Relaxed structures from a DFT study of the intrinsic stacking fault on (111) in a random zinc-blende ZnSe0.75S0.25 alloy

They can include metastable forms and reference structures, such as a clean host or a free molecule. Learned potentials proposed many of the starting structures, and made any amorphous part.

The alloy (18 S, 54 Se and 72 Zn atoms), relaxed in r2SCAN:
144
Lattice="11.8717 -6.8541 0 0 13.7083 0 1.9786 1.1424 19.4075" pbc="T T T"
Zn 7.913 4.678 0.346
Zn 6.038 8.034 0.342
Zn 7.832 -2.339 0.392
Zn 11.836 -2.309 0.375
Zn 9.883 1.169 0.381
Zn 9.886 7.917 0.36
Zn 2.007 8.002 0.4
Zn 4.055 11.372 0.385
Zn 0.037 11.502 0.373
Zn 1.891 1.072 0.467
Zn 5.92 1.15 0.514
Zn 3.951 4.572 0.483
Se 7.869 -2.285 2.849
Se 11.894 -2.321 2.815
S 1.995 1.133 2.826
Se 9.871 1.151 2.817
S 3.96 4.521 2.831
Se 7.878 4.567 2.791
Se 11.91 4.61 2.826
Se 2.009 7.981 2.835
Se 5.955 7.986 2.798
Se 9.894 7.994 2.812
Se 3.972 11.47 2.842
S 5.888 1.148 2.859
Zn 11.945 -4.635 3.613
Zn 9.899 -1.159 3.62
Zn 3.933 2.273 3.563
Zn 7.823 2.254 3.588
Zn 11.879 2.295 3.626
Zn 2.052 5.653 3.593
Zn 5.859 5.674 3.612
Zn 9.874 5.698 3.634
Zn 3.99 9.167 3.649
Zn 5.925 -1.054 3.716
Zn 7.912 9.128 3.732
Zn 2 12.657 3.712
Se 3.939 2.236 6.033
Se 7.887 2.263 6.04
Se 1.986 5.704 6.04
Se 11.868 -4.619 6.068
S 5.917 -1.151 6.074
Se 9.853 -1.171 6.067
Se 11.884 2.313 6.07
Se 5.944 5.745 6.071
Se 9.898 5.727 6.072
S 7.896 9.149 6.084
Se 4.01 9.196 6.1
S 2.019 12.59 6.081
Zn 7.822 -2.328 6.831
Zn 11.868 -2.308 6.863
Zn 1.971 1.072 6.939
Zn 5.93 1.058 6.859
Zn 9.886 1.14 6.877
Zn 3.967 4.544 6.868
Zn 7.921 4.551 6.894
Zn 11.953 4.639 6.85
Zn 2.012 8.007 6.862
Zn 9.806 8.039 6.878
Zn 3.961 11.521 6.898
Zn 6.009 8.047 6.951
Se 7.856 -2.328 9.292
Se 11.879 -2.318 9.309
S 1.98 1.118 9.295
Se 5.911 1.116 9.31
Se 9.879 1.137 9.325
Se 3.97 4.566 9.304
Se 7.927 4.577 9.345
Se 11.909 4.611 9.302
Se 2.031 8.023 9.305
S 5.958 8.036 9.312
Se 9.862 8 9.337
S 3.949 11.45 9.268
Zn 4.048 9.215 10.04
Zn 11.927 -4.637 10.106
Zn 5.854 -1.19 10.108
Zn 9.863 -1.183 10.109
Zn 3.884 2.244 10.076
Zn 11.891 2.299 10.095
Zn 1.984 5.721 10.113
Zn 5.938 5.809 10.075
Zn 2.058 12.605 10.075
Zn 7.886 2.277 10.195
Zn 9.919 5.719 10.208
Zn 7.856 9.111 10.211
Se 3.962 2.281 12.52
S 7.921 2.302 12.54
Se 11.837 2.312 12.531
Se 5.993 5.736 12.517
Se 4.022 9.165 12.504
Se 1.954 12.586 12.526
Se 11.829 -4.602 12.563
Se 5.939 -1.163 12.555
Se 9.852 -1.169 12.553
Se 1.977 5.709 12.551
S 9.897 5.723 12.562
S 7.918 9.127 12.567
Zn 11.843 0.006 13.335
Zn 7.901 0.088 13.324
Zn 5.998 3.409 13.287
Zn 9.815 3.486 13.291
Zn 3.983 6.862 13.328
Zn 8.001 6.898 13.305
Zn 1.999 10.279 13.311
Zn 9.813 -3.472 13.407
Zn 3.948 -0.006 13.372
Zn 1.963 3.401 13.369
Zn 11.808 6.813 13.421
Zn 6.029 10.243 13.422
Se 5.937 3.426 15.74
Se 9.893 3.463 15.742
S 9.852 -3.465 15.772
Se 3.935 -0.013 15.808
Se 7.897 -0.039 15.777
Se 11.837 -0.014 15.773
Se 1.936 3.394 15.807
Se 3.977 6.869 15.77
Se 7.967 6.897 15.758
S 11.859 6.886 15.786
Se 2 10.303 15.751
S 5.995 10.271 15.775
Zn 11.76 -2.333 16.536
Zn 11.883 4.664 16.533
Zn 4.063 11.366 16.536
Zn 7.93 -2.367 16.598
Zn 1.912 1.089 16.647
Zn 5.931 1.146 16.611
Zn 9.86 1.165 16.584
Zn 3.945 4.561 16.591
Zn 7.902 4.595 16.588
Zn 1.964 7.999 16.562
Zn 9.967 8.035 16.599
Zn 5.966 8.059 16.555
S 7.928 -2.319 18.963
Se 11.817 -2.33 18.982
S 1.953 1.144 19.009
Se 9.858 1.134 19.029
Se 3.956 4.528 19.038
Se 7.914 4.58 19.032
Se 11.886 4.629 18.977
Se 1.981 7.999 18.999
Se 5.99 8.003 19.004
S 9.921 8.027 18.956
Se 3.999 11.434 18.982
Se 5.921 1.136 19.053

The alloy (18 S, 54 Se and 72 Zn atoms), relaxed in r2SCAN:
144
Lattice="11.8717 -6.8541 0 0 13.7083 0 -1.9786 1.1424 19.4079" pbc="T T T"
Zn 6.038 8.035 0.341
Zn 4.053 -2.337 0.383
Zn 7.834 -2.341 0.389
Zn 9.885 1.172 0.39
Zn -0.032 4.547 0.381
Zn 7.916 4.678 0.352
Zn 9.885 7.912 0.361
Zn 2 8 0.395
Zn 0.032 11.498 0.373
Zn 1.889 1.071 0.469
Zn 5.92 1.153 0.506
Zn 3.944 4.575 0.477
Se 7.874 -2.288 2.845
Se 3.971 -2.242 2.839
S 1.994 1.133 2.827
Se 9.881 1.159 2.827
Se 0.033 4.539 2.822
S 3.95 4.525 2.823
Se 7.889 4.569 2.797
Se 1.999 7.975 2.83
Se 5.959 7.988 2.797
Se 9.895 7.987 2.813
Se 0.029 11.457 2.828
S 5.891 1.15 2.85
Zn 3.938 2.277 3.55
Zn 9.903 -1.156 3.61
Zn 0.066 2.221 3.608
Zn 7.824 2.254 3.59
Zn 2.058 5.661 3.625
Zn 5.855 5.667 3.589
Zn 3.977 9.155 3.632
Zn 1.988 -1.06 3.696
Zn 5.93 -1.052 3.7
Zn 9.882 5.701 3.665
Zn 7.92 9.127 3.736
Zn 0.02 9.152 3.656
Se 3.947 2.248 6.016
Se 7.886 2.26 6.042
Se 5.929 5.728 6.04
S 7.907 -4.562 6.091
Se 9.854 -1.164 6.052
S 1.997 -1.133 6.061
S 5.919 -1.15 6.057
Se -0.018 2.246 6.061
Se 2.002 5.722 6.081
Se 9.912 5.732 6.111
Se 0.04 9.174 6.107
Se 3.986 9.174 6.078
Zn 7.824 -2.321 6.819
Zn 3.954 -2.202 6.82
Zn 9.814 -5.661 6.935
Zn 1.975 1.069 6.861
Zn 5.918 1.055 6.859
Zn 9.899 1.146 6.861
Zn 3.977 4.536 6.907
Zn -0.002 4.558 6.852
Zn 7.903 4.559 6.871
Zn 5.993 8.032 6.877
Zn 0.087 11.49 6.933
Zn 2.023 8.013 6.974
Se 7.902 -2.319 9.278
Se 1.953 1.12 9.311
Se 5.916 1.124 9.311
Se 9.941 1.173 9.304
Se 0.008 4.576 9.294
Se 7.937 4.594 9.315
S 1.998 8.032 9.328
Se 5.927 7.99 9.336
S 9.879 7.995 9.294
S 0.011 11.447 9.292
Se 3.914 11.401 9.284
Se 3.972 4.572 9.354
Zn 9.968 5.757 10.045
Zn 5.91 -1.182 10.129
Zn 9.883 -1.136 10.092
Zn -0.078 2.254 10.068
Zn 7.922 2.284 10.101
Zn 1.979 5.804 10.081
Zn 7.965 9.087 10.125
Zn 0.088 9.211 10.054
Zn 1.913 12.525 10.119
Zn 3.932 2.271 10.196
Zn 5.962 5.714 10.223
Zn 3.912 9.117 10.181
Se 9.886 -1.149 12.536
Se 0.005 2.281 12.515
S 3.966 2.3 12.541
Se 7.875 2.306 12.535
Se 2.034 5.732 12.521
Se 9.865 5.735 12.507
S 3.963 9.13 12.55
Se 0.06 9.162 12.513
Se 5.898 -1.169 12.565
S 5.937 5.725 12.572
Se 7.871 9.113 12.574
Se 1.986 12.547 12.563
Zn 7.891 0.003 13.342
Zn 3.946 0.089 13.332
Zn 2.041 3.406 13.288
Zn 9.909 3.43 13.305
Zn 5.857 3.486 13.296
Zn 0.019 6.856 13.325
Zn 4.039 6.904 13.302
Zn 9.881 -3.45 13.37
Zn 7.854 6.813 13.42
Zn 2.075 10.24 13.418
Zn 5.851 10.236 13.412
Zn -0.014 13.702 13.365
Se 1.983 3.425 15.741
Se 5.936 3.463 15.746
Se 9.914 3.45 15.746
Se 9.854 -3.462 15.807
Se 3.944 -0.038 15.783
Se 7.883 -0.017 15.778
Se 0.019 6.867 15.768
Se 4.009 6.9 15.756
S 7.904 6.886 15.785
S 5.896 10.243 15.776
S 2.039 10.271 15.772
Se -0.021 13.695 15.803
Zn 7.806 -2.336 16.54
Zn 7.927 4.665 16.531
Zn 0.106 11.366 16.532
Zn 1.973 1.145 16.611
Zn 9.88 1.147 16.56
Zn 5.907 1.166 16.589
Zn -0.01 4.56 16.59
Zn 3.946 4.598 16.589
Zn 9.829 7.941 16.648
Zn 6.01 8.034 16.599
Zn 2.007 8.06 16.552
Zn 3.974 11.341 16.598
Se 7.863 -2.332 18.988
Se 5.904 1.134 19.034
Se 9.891 1.143 18.997
Se -0.004 4.526 19.036
Se 3.955 4.586 19.034
Se 7.925 4.627 18.975
Se 2.03 8.007 19.002
S 5.962 8.026 18.956
S 9.867 7.994 19.01
Se 0.039 11.434 18.981
S 3.97 11.39 18.962
Se 1.962 1.136 19.053

The alloy (18 S, 54 Se and 72 Zn atoms), relaxed in r2SCAN:
144
Lattice="11.8717 -6.8541 0 0 13.7083 0 0 -2.2847 19.4082" pbc="T T T"
Zn 7.914 4.678 0.348
Zn 6.037 8.032 0.344
Zn 4.055 -2.34 0.382
Zn 7.835 -2.34 0.384
Zn 11.839 -2.305 0.379
Zn 9.884 1.171 0.389
Zn 9.887 7.91 0.359
Zn 2.001 7.998 0.401
Zn 0.033 11.496 0.369
Zn 1.894 1.07 0.471
Zn 5.918 1.152 0.509
Zn 3.944 4.574 0.479
Se 9.894 -5.724 2.81
Se 7.875 -2.281 2.839
Se 3.972 -2.24 2.837
S 2.003 1.135 2.829
Se 9.878 1.158 2.827
Se 0.033 4.547 2.819
S 3.951 4.524 2.826
Se 7.882 4.569 2.794
Se 1.997 7.973 2.837
Se 5.953 7.982 2.8
Se 0.031 11.455 2.822
S 5.888 1.154 2.854
Zn 9.902 -1.155 3.619
Zn 0.071 2.227 3.586
Zn 3.942 2.284 3.572
Zn 7.823 2.255 3.587
Zn 2.063 5.658 3.632
Zn 5.852 5.661 3.603
Zn 3.975 9.159 3.636
Zn 7.914 -4.575 3.717
Zn 1.987 -1.06 3.694
Zn 5.93 -1.05 3.699
Zn 9.879 5.691 3.653
Zn 0.015 9.152 3.655
Se 11.86 -4.599 6.033
Se 3.96 2.264 6.046
Se 7.888 2.261 6.039
S 7.895 -4.55 6.067
Se 9.855 -1.166 6.065
S 1.994 -1.134 6.058
S 5.92 -1.141 6.054
Se 2.013 5.712 6.091
Se 5.927 5.714 6.058
Se 9.903 5.711 6.097
Se 0.029 9.17 6.105
Se 3.98 9.18 6.081
Zn 9.81 -5.666 6.846
Zn 7.816 -2.317 6.828
Zn 3.959 -2.189 6.82
Zn 1.972 1.074 6.84
Zn 5.936 1.055 6.876
Zn 9.889 1.147 6.872
Zn 7.903 4.545 6.898
Zn 0.002 4.555 6.857
Zn 5.996 8.028 6.856
Zn 0.083 11.487 6.932
Zn 3.979 4.55 6.984
Zn 2.01 8.008 6.959
Se 9.885 -5.729 9.297
Se 3.933 -2.284 9.284
Se 7.878 -2.296 9.291
Se 1.985 1.142 9.284
Se 5.946 1.142 9.332
Se 9.918 1.174 9.317
Se 0.045 4.597 9.302
S 3.973 4.595 9.334
S 1.98 8.004 9.31
Se 5.905 7.958 9.309
S 0.02 11.423 9.292
Se 7.899 4.557 9.352
Zn 7.89 -4.595 10.137
Zn 1.916 -1.168 10.091
Zn 9.892 -1.144 10.085
Zn -0.001 2.294 10.101
Zn 3.956 2.365 10.076
Zn 9.956 5.657 10.098
Zn 2.063 5.77 10.067
Zn 3.892 9.109 10.084
Zn 0.076 9.187 10.054
Zn 5.905 -1.149 10.198
Zn 7.933 2.279 10.221
Zn 5.886 5.677 10.201
Se 1.988 -1.145 12.529
S 5.945 -1.127 12.541
Se 9.853 -1.123 12.524
Se 0 2.277 12.543
Se 4.014 2.301 12.518
Se 11.843 2.308 12.512
Se 2.039 5.732 12.522
Se 3.964 9.125 12.54
Se 7.879 -4.591 12.571
S 7.913 2.293 12.571
S 5.94 5.7 12.563
Se 9.852 5.683 12.558
Zn 9.874 -3.422 13.343
Zn 5.921 -3.339 13.33
Zn 4.024 -0.021 13.295
Zn 7.837 0.055 13.296
Zn 2.004 3.426 13.332
Zn 6.017 3.472 13.307
Zn 0.011 6.855 13.302
Zn 11.856 -6.88 13.37
Zn 9.829 3.388 13.417
Zn 4.052 6.822 13.414
Zn 7.835 6.808 13.406
Zn 1.968 10.27 13.365
Se 3.961 -0.001 15.746
Se 7.914 0.036 15.745
Se 0.019 6.879 15.744
Se 11.831 -6.888 15.807
Se 5.92 -3.464 15.781
Se 9.863 -3.441 15.779
Se 1.999 3.441 15.773
Se 5.986 3.473 15.759
S 9.88 3.461 15.783
S 4.017 6.848 15.769
S 7.876 6.818 15.772
Se 1.958 10.268 15.803
Zn 9.785 -5.761 16.54
Zn 9.904 1.24 16.531
Zn 2.083 7.939 16.533
Zn 3.951 -2.282 16.612
Zn 7.884 -2.26 16.588
Zn 11.859 -2.277 16.56
Zn 1.967 1.133 16.593
Zn 5.925 1.172 16.591
Zn 11.807 4.514 16.646
Zn 3.986 4.637 16.553
Zn 7.988 4.609 16.598
Zn 5.953 7.914 16.597
Se 9.844 -5.76 18.987
Se 7.881 -2.291 19.033
Se 11.87 -2.282 18.997
Se 1.974 1.098 19.039
Se 5.933 1.157 19.035
Se 9.903 1.199 18.974
Se 4.008 4.578 19.003
S 7.941 4.598 18.955
S 11.849 4.567 19.01
Se 2.019 8.003 18.981
S 5.951 7.96 18.962
Se 3.943 -2.294 19.053

The alloy (18 S, 54 Se and 72 Zn atoms), relaxed in r2SCAN:
144
Lattice="11.8717 -6.8541 0 0 13.7083 0 -1.9786 1.1424 19.4075" pbc="T T T"
Zn 6.034 8.035 0.345
Zn 4.052 -2.34 0.397
Zn 7.837 -2.336 0.376
Zn 9.884 1.171 0.389
Zn -0.031 4.544 0.389
Zn 7.912 4.681 0.359
Zn 9.888 7.915 0.357
Zn 2.003 7.997 0.402
Zn 0.034 11.499 0.37
Zn 1.891 1.065 0.47
Zn 5.924 1.152 0.499
Zn 3.947 4.574 0.473
Se 9.899 -5.714 2.807
Se 7.875 -2.276 2.83
S 1.999 1.121 2.828
S 5.894 1.15 2.843
Se 9.87 1.159 2.827
Se 0.034 4.535 2.831
S 3.953 4.524 2.819
Se 7.875 4.58 2.807
Se 1.997 7.973 2.837
Se 5.948 7.994 2.802
Se 0.031 11.463 2.823
Se 3.969 -2.245 2.854
Zn 3.941 2.276 3.536
Zn 9.903 -1.157 3.609
Zn 0.08 2.213 3.605
Zn 7.816 2.263 3.588
Zn 2.063 5.656 3.621
Zn 5.84 5.679 3.604
Zn 9.88 5.706 3.644
Zn 0.009 9.156 3.632
Zn 3.968 9.155 3.65
Zn 7.918 -4.568 3.703
Zn 1.988 -1.067 3.714
Zn 5.933 -1.051 3.693
S 7.899 -4.546 6.045
Se 9.862 -1.167 6.049
S 5.92 -1.148 6.043
Se 3.958 2.238 5.994
Se 7.878 2.271 6.036
S 2.001 -1.142 6.081
Se 0.005 2.232 6.054
Se 2.017 5.71 6.072
Se 5.912 5.745 6.057
Se 9.905 5.744 6.081
Se 0.029 9.173 6.071
Se 3.973 9.171 6.096
Zn 9.839 -3.491 6.825
Zn 6.003 -3.375 6.811
Zn 3.967 -0.075 6.82
Zn 7.828 -0.04 6.835
Zn -0.005 6.849 6.845
Zn 7.9 6.948 6.836
Zn 1.991 3.4 6.862
Zn 5.904 3.44 6.876
Zn 9.87 3.426 6.854
Zn 2.003 10.366 6.932
Zn 0.089 13.652 6.931
Zn 3.964 6.89 7.003
Se 9.896 -3.471 9.279
Se 3.924 -0.02 9.28
Se 7.902 -0.007 9.283
Se 1.991 3.414 9.305
Se 9.927 3.445 9.297
Se 5.905 3.472 9.329
Se 0.039 6.871 9.289
Se 7.896 6.866 9.29
S 2.004 10.291 9.299
Se 5.904 10.266 9.275
S 0.029 13.662 9.288
S 3.963 6.903 9.359
Zn 5.914 -1.159 10.123
Zn 9.915 -1.157 10.088
Zn 0.012 2.178 10.063
Zn 7.918 2.304 10.097
Zn 2.055 5.74 10.081
Zn 9.941 5.767 10.072
Zn 3.893 9.139 10.149
Zn 7.888 9.146 10.145
Zn 0.09 9.187 10.078
Zn 1.924 12.507 10.085
Zn 3.957 2.26 10.182
Zn 5.879 5.784 10.184
Se 9.898 -1.155 12.534
Se 0.02 2.265 12.514
S 3.975 2.295 12.534
Se 7.881 2.309 12.535
Se 2.05 5.712 12.527
S 5.923 5.739 12.544
Se 9.852 5.735 12.531
S 3.958 9.137 12.531
Se 0.061 9.151 12.536
Se 1.985 12.545 12.541
Se 5.899 -1.161 12.565
Se 7.851 9.124 12.592
Zn 7.899 0.002 13.338
Zn 3.943 0.087 13.329
Zn 2.051 3.389 13.3
Zn 9.91 3.427 13.321
Zn 5.859 3.497 13.279
Zn 0.033 6.84 13.33
Zn 4.037 6.915 13.302
Zn 9.887 -3.46 13.357
Zn 7.836 6.819 13.42
Zn 2.075 10.244 13.414
Zn 5.834 10.247 13.422
Zn -0.012 13.69 13.37
Se 1.983 3.422 15.75
Se 5.936 3.47 15.733
Se 9.856 -3.464 15.798
Se 3.94 -0.038 15.779
Se 7.886 -0.016 15.773
Se 9.912 3.449 15.76
Se 0.021 6.862 15.773
Se 4.007 6.905 15.754
S 7.896 6.887 15.786
S 5.888 10.248 15.783
S 2.039 10.274 15.769
Se -0.02 13.691 15.806
Zn 7.809 -2.336 16.533
Zn 7.922 4.667 16.536
Zn 0.107 11.364 16.538
Zn 1.973 1.141 16.616
Zn 9.882 1.143 16.566
Zn 5.907 1.171 16.573
Zn -0.012 4.555 16.595
Zn 3.948 4.602 16.584
Zn 9.826 7.94 16.641
Zn 6.006 8.038 16.604
Zn 2.006 8.063 16.552
Zn 3.968 11.344 16.605
Se 7.868 -2.331 18.981
Se 5.906 1.138 19.018
Se 9.893 1.141 19.003
Se -0.004 4.521 19.041
Se 3.958 4.586 19.03
Se 7.922 4.629 18.981
Se 2.03 8.006 19.001
S 5.961 8.028 18.961
S 9.868 7.995 19.004
Se 0.041 11.431 18.986
S 3.968 11.391 18.967
Se 1.965 1.131 19.057

The alloy (18 S, 54 Se and 72 Zn atoms), relaxed in r2SCAN:
144
Lattice="11.8717 -6.8541 0 0 13.7083 0 0 -2.2847 19.4078" pbc="T T T"
Zn 6.033 8.036 0.343
Zn 4.054 -2.34 0.398
Zn 7.836 -2.336 0.378
Zn 11.837 -2.307 0.392
Zn 9.881 1.172 0.386
Zn 7.912 4.682 0.357
Zn 9.887 7.914 0.355
Zn 2.003 8.001 0.401
Zn 0.033 11.501 0.371
Zn 1.892 1.067 0.472
Zn 5.924 1.153 0.498
Zn 3.946 4.576 0.472
Se 9.898 -5.718 2.806
Se 7.878 -2.28 2.832
S 2.002 1.123 2.83
S 5.894 1.149 2.843
Se 9.87 1.156 2.824
Se 0.028 4.535 2.834
S 3.952 4.523 2.819
Se 7.878 4.576 2.804
Se 1.998 7.976 2.836
Se 5.948 7.991 2.8
Se 0.032 11.462 2.823
Se 3.972 -2.245 2.855
Zn 3.944 2.277 3.544
Zn 9.899 -1.155 3.619
Zn 0.079 2.211 3.601
Zn 7.818 2.259 3.585
Zn 2.061 5.657 3.612
Zn 5.843 5.676 3.599
Zn 9.88 5.702 3.645
Zn 0.006 9.154 3.631
Zn 7.918 -4.572 3.705
Zn 1.989 -1.066 3.71
Zn 5.939 -1.05 3.691
Zn 3.971 9.156 3.653
S 7.899 -4.548 6.047
S 5.93 -1.143 6.041
Se 0.002 2.23 6.049
Se 3.964 2.24 6.004
Se 7.879 2.266 6.035
Se 9.853 -1.159 6.062
S 1.999 -1.138 6.076
Se 2.009 5.712 6.06
Se 5.918 5.74 6.05
Se 9.903 5.74 6.083
Se 0.017 9.173 6.071
Se 3.977 9.174 6.1
Zn 9.841 -3.488 6.821
Zn 6.009 -3.365 6.812
Zn 3.974 -0.084 6.812
Zn 7.901 6.946 6.84
Zn 0.085 -0.057 6.93
Zn 7.822 -0.03 6.868
Zn 11.866 -0.003 6.851
Zn 1.986 3.403 6.85
Zn 5.921 3.44 6.884
Zn 9.859 3.425 6.865
Zn 1.992 10.367 6.915
Zn 3.963 6.878 6.98
Se 9.903 -3.464 9.272
Se 5.914 -3.418 9.276
S 0.019 -0.046 9.289
Se 3.939 -0.043 9.269
Se 7.893 0.017 9.325
Se 1.983 3.421 9.291
Se 9.903 3.443 9.311
Se 5.94 3.473 9.338
Se 0.045 6.871 9.295
S 3.965 6.88 9.332
Se 7.896 6.86 9.295
S 1.98 10.289 9.277
Zn 7.897 -4.564 10.125
Zn 1.922 -1.2 10.059
Zn 9.914 -1.15 10.084
Zn 0.015 2.179 10.065
Zn 3.965 2.258 10.093
Zn 2.062 5.74 10.095
Zn 9.938 5.758 10.093
Zn 3.886 9.125 10.052
Zn 0.066 9.191 10.078
Zn 5.921 -1.151 10.194
Zn 7.926 2.314 10.214
Zn 5.874 5.784 10.195
Se 1.988 -1.153 12.51
S 5.947 -1.124 12.541
Se 9.863 -1.123 12.526
Se 0.001 2.257 12.518
Se 4.02 2.276 12.535
Se 11.839 2.303 12.535
Se 2.04 5.716 12.547
Se 3.961 9.126 12.519
Se 7.876 -4.581 12.565
S 7.914 2.305 12.566
S 5.939 5.721 12.56
Se 9.84 5.702 12.558
Zn 9.883 -3.428 13.331
Zn 5.915 -3.337 13.325
Zn 4.02 -0.04 13.311
Zn 7.842 0.061 13.288
Zn 2.002 3.4 13.331
Zn 6.015 3.484 13.294
Zn 0.016 6.848 13.323
Zn 11.859 -6.889 13.37
Zn 9.827 3.402 13.415
Zn 4.049 6.83 13.417
Zn 7.83 6.825 13.419
Zn 1.971 10.269 13.364
Se 7.916 0.038 15.738
Se 5.985 3.476 15.75
Se 11.834 -6.892 15.805
Se 5.918 -3.467 15.776
Se 9.868 -3.445 15.768
Se 3.959 -0.009 15.758
Se 1.996 3.432 15.774
S 9.878 3.464 15.782
S 7.874 6.821 15.78
Se 0.018 6.876 15.762
S 4.015 6.85 15.771
Se 1.96 10.266 15.802
Zn 9.788 -5.761 16.537
Zn 9.902 1.243 16.534
Zn 3.983 4.635 16.547
Zn 2.084 7.94 16.539
Zn 3.953 -2.29 16.62
Zn 7.887 -2.262 16.572
Zn 11.859 -2.284 16.568
Zn 1.966 1.128 16.601
Zn 5.927 1.174 16.583
Zn 11.807 4.512 16.644
Zn 7.985 4.61 16.6
Zn 5.95 7.916 16.601
Se 9.845 -5.757 18.983
Se 7.883 -2.29 19.018
Se 1.972 1.097 19.046
Se 5.936 1.16 19.029
Se 9.901 1.204 18.979
Se -0.001 4.57 19.005
Se 4.007 4.581 18.997
S 7.938 4.601 18.958
S 11.848 4.569 19.006
Se 2.019 8.007 18.986
S 5.947 7.965 18.965
Se 3.943 -2.296 19.06

The alloy (18 S, 54 Se and 72 Zn atoms), relaxed in r2SCAN:
144
Lattice="11.8717 -6.8541 0 0 13.7083 0 1.9786 1.1424 19.4082" pbc="T T T"
Zn 6.033 8.037 0.345
Zn 7.834 -2.337 0.374
Zn 11.838 -2.313 0.39
Zn 9.883 1.169 0.39
Zn 11.903 4.646 0.37
Zn 7.912 4.682 0.36
Zn 9.886 7.914 0.354
Zn 2.002 7.999 0.404
Zn 4.053 11.371 0.395
Zn 1.89 1.066 0.469
Zn 5.923 1.15 0.498
Zn 3.948 4.573 0.472
Se 7.877 -2.279 2.829
Se 11.902 -2.322 2.831
S 1.999 1.124 2.826
S 5.895 1.15 2.843
Se 9.874 1.153 2.827
S 3.958 4.527 2.82
Se 7.879 4.578 2.806
Se 11.901 4.607 2.824
Se 1.997 7.978 2.839
Se 5.949 7.995 2.802
Se 9.899 7.99 2.806
Se 3.97 11.47 2.853
Zn 3.942 2.277 3.536
Zn 11.949 -4.644 3.606
Zn 9.9 -1.161 3.616
Zn 7.823 2.259 3.581
Zn 11.877 2.301 3.638
Zn 2.061 5.655 3.608
Zn 5.847 5.681 3.607
Zn 9.881 5.703 3.649
Zn 3.971 9.162 3.648
Zn 5.938 -1.05 3.693
Zn 7.921 9.137 3.703
Zn 1.985 12.644 3.709
S 5.928 -1.146 6.044
Se 3.954 2.238 5.994
Se 7.889 2.266 6.029
S 7.905 9.159 6.045
Se 11.865 -4.626 6.055
Se 9.854 -1.17 6.058
Se 11.886 2.32 6.079
Se 2.002 5.705 6.055
Se 5.927 5.746 6.06
Se 9.904 5.741 6.088
Se 3.976 9.181 6.093
S 1.989 12.572 6.074
Zn 9.835 -3.491 6.842
Zn 3.965 -0.086 6.803
Zn 11.86 -0.007 6.846
Zn 6.018 10.334 6.81
Zn 7.828 -0.032 6.856
Zn 1.978 3.398 6.855
Zn 5.918 3.429 6.855
Zn 9.858 3.434 6.882
Zn 11.951 6.8 6.945
Zn 7.917 6.956 6.861
Zn 1.993 10.371 6.916
Zn 3.954 6.882 6.958
Se 9.891 -3.468 9.299
Se 3.924 -0.045 9.258
Se 7.903 0.011 9.309
Se 11.901 0.012 9.289
Se 1.966 3.409 9.297
Se 5.93 3.449 9.301
Se 9.904 3.463 9.332
S 11.886 6.815 9.306
S 3.944 6.886 9.304
Se 7.929 6.889 9.321
S 1.988 10.299 9.277
Se 5.938 10.266 9.274
Zn 3.899 9.132 10.041
Zn 11.871 -4.675 10.102
Zn 5.917 -1.16 10.13
Zn 9.909 -1.158 10.107
Zn 3.955 2.253 10.089
Zn 11.948 2.332 10.058
Zn 2.048 5.733 10.078
Zn 5.874 5.779 10.073
Zn 1.914 12.516 10.078
Zn 7.917 2.305 10.189
Zn 9.956 5.77 10.169
Zn 7.903 9.161 10.232
Se 3.98 2.272 12.533
S 7.933 2.309 12.54
Se 11.851 2.312 12.508
Se 1.993 5.7 12.527
Se 5.987 5.725 12.52
S 9.898 5.741 12.535
Se 3.996 9.146 12.51
Se 1.925 12.569 12.534
Se 11.815 -4.606 12.564
Se 5.949 -1.156 12.573
Se 9.866 -1.162 12.555
S 7.923 9.141 12.584
Zn 11.865 0.008 13.321
Zn 7.915 0.097 13.332
Zn 1.965 3.393 13.348
Zn 6.009 3.404 13.307
Zn 9.832 3.499 13.268
Zn 3.982 6.849 13.348
Zn 7.997 6.901 13.29
Zn 1.991 10.269 13.341
Zn 9.816 -3.46 13.425
Zn 3.934 -0.02 13.36
Zn 11.797 6.814 13.437
Zn 6.014 10.239 13.41
Se 9.9 3.468 15.725
Se 7.967 6.898 15.748
S 9.854 -3.459 15.784
Se 3.932 -0.017 15.801
Se 7.904 -0.036 15.781
Se 11.848 -0.013 15.761
Se 1.938 3.392 15.791
Se 5.944 3.424 15.754
Se 3.978 6.864 15.784
S 11.855 6.888 15.796
Se 1.999 10.301 15.773
S 5.99 10.27 15.768
Zn 11.769 -2.33 16.534
Zn 11.88 4.666 16.541
Zn 4.065 11.367 16.543
Zn 7.925 -2.366 16.596
Zn 1.913 1.09 16.644
Zn 5.929 1.139 16.609
Zn 9.871 1.172 16.573
Zn 3.943 4.553 16.594
Zn 7.913 4.598 16.585
Zn 1.965 7.994 16.573
Zn 9.961 8.038 16.603
Zn 5.969 8.06 16.553
S 7.923 -2.317 18.962
Se 11.823 -2.33 18.981
S 1.952 1.142 19.006
Se 9.863 1.137 19.018
Se 3.952 4.523 19.041
Se 7.917 4.584 19.031
Se 11.878 4.627 18.984
Se 1.978 7.993 19.008
Se 5.987 8.006 19.003
S 9.915 8.027 18.96
Se 3.997 11.433 18.99
Se 5.919 1.132 19.052
